Relaxed structures: P-31m Ta2N(10-10) on Pm-3m Sr3SnO(100)

1 cell of Ta2N(10-10) on 1 of Sr3SnO(100), with [1-210] along [010]; the film is strained by +4.2% and −2.8% in the plane and −0.9% along its normal. The learned potential PET-MAD placed the film on the substrate, for up to three pairs of terminations. DFT then relaxed up to 6 Å on each side of the interface, with the rest of the substrate held and the rest of the film rigid, and the same atoms of each slab alone.

The interface (9 N, 3 O, 3 Sn, 9 Sr and 18 Ta atoms), relaxed in r2SCAN+rVV10:
42
Lattice="5.1311 0 0 0 5.1311 0 0 0 40.32" pbc="T T F"
Sr 2.561 2.565 6.532
Sn 5.126 0.001 6.891
O 2.562 2.564 9.24
Sr 2.563 0.001 9.273
Sr 5.128 2.568 9.276
Sn 0 0 11.874
Sr 2.566 2.566 11.874
Sr 2.566 0 14.44
Sr 0 2.566 14.44
O 2.566 2.566 14.44
Sn 0.028 0.009 16.965
Sr 2.561 2.56 16.987
Sr 5.112 2.63 19.526
Sr 2.739 0.006 19.567
O 2.579 2.544 19.597
Ta 2.328 2.611 21.689
N 3.969 3.917 21.662
Ta 0.539 4.997 21.956
Ta 3.095 0.07 23.177
N 1.38 1.386 23.214
Ta 4.795 2.608 23.184
Ta 2.208 2.61 24.73
Ta 0.494 0.093 24.758
N 3.93 3.888 24.756
Ta 3.052 0.089 26.242
Ta 4.784 2.598 26.252
N 1.355 3.904 26.252
Ta 0.481 0.059 27.778
N 3.921 1.343 27.778
Ta 2.225 2.622 27.782
Ta 3.074 0.073 29.274
Ta 4.767 2.608 29.28
N 1.356 3.908 29.294
Ta 0.522 0.079 30.817
Ta 2.19 2.604 30.816
N 3.922 3.908 30.787
Ta 3.05 0.077 32.302
Ta 4.796 2.599 32.303
N 1.36 1.341 32.399
Ta 2.264 2.824 33.679
Ta 0.451 4.993 33.68
N 3.923 3.906 33.818

The strained slab of P-31m Ta2N(10-10) alone (9 N and 18 Ta atoms), relaxed in r2SCAN+rVV10:
27
Lattice="5.1311 0 0 0 5.1311 0 0 0 25.6" pbc="T T F"
N 3.957 3.905 6.762
Ta 2.335 2.785 6.899
Ta 0.446 5.027 6.899
Ta 3.097 0.074 8.234
N 1.391 1.34 8.152
Ta 4.816 2.606 8.235
Ta 0.547 0.068 9.733
Ta 2.235 2.611 9.735
N 3.956 3.905 9.792
Ta 3.099 0.082 11.27
Ta 4.815 2.6 11.27
N 1.392 3.905 11.273
Ta 0.519 0.059 12.799
N 3.96 1.342 12.799
Ta 2.263 2.621 12.802
Ta 3.112 0.073 14.295
Ta 4.805 2.607 14.301
N 1.394 3.908 14.314
Ta 0.561 0.078 15.838
Ta 2.229 2.603 15.837
N 3.96 3.907 15.808
Ta 3.088 0.077 17.323
Ta 4.834 2.598 17.323
N 1.399 1.34 17.419
Ta 2.302 2.823 18.7
Ta 0.49 4.993 18.701
N 3.961 3.906 18.839

The interface (9 N, 3 O, 3 Sn, 9 Sr and 18 Ta atoms), relaxed in r2SCAN+rVV10:
42
Lattice="5.1311 0 0 0 5.1311 0 0 0 40.32" pbc="T T F"
Sr 5.123 2.56 6.582
Sr 2.558 5.125 6.572
O 2.562 2.559 6.747
Sn 5.129 0 9.074
Sr 2.563 2.562 9.178
Sr 2.566 0 11.754
Sr 0 2.566 11.754
O 2.566 2.566 11.754
Sn 0 0 14.319
Sr 2.566 2.566 14.319
Sr 2.565 5.112 16.848
Sr 0.028 2.582 16.904
O 2.589 2.553 16.864
Sn 0.048 0.035 19.424
Sr 2.692 2.394 19.475
Ta 0.289 2.276 21.741
N 1.998 3.416 21.687
Ta 3.672 4.583 21.782
N 4.575 0.839 23.107
Ta 2.834 2.104 23.154
Ta 1.148 4.694 23.165
Ta 0.262 2.108 24.662
N 1.99 3.41 24.699
Ta 3.708 4.718 24.686
Ta 2.833 2.094 26.188
N 4.545 3.395 26.19
Ta 1.123 4.703 26.196
N 1.978 0.837 27.717
Ta 0.281 2.116 27.72
Ta 3.668 4.685 27.717
Ta 2.824 2.102 29.219
N 4.544 3.403 29.233
Ta 1.131 4.699 29.213
N 1.978 3.402 30.726
Ta 0.247 2.099 30.755
Ta 3.71 4.704 30.756
Ta 2.852 2.093 32.241
Ta 1.106 4.703 32.241
N 4.548 0.835 32.337
Ta 0.32 2.318 33.618
Ta 3.639 4.488 33.619
N 1.979 3.401 33.757
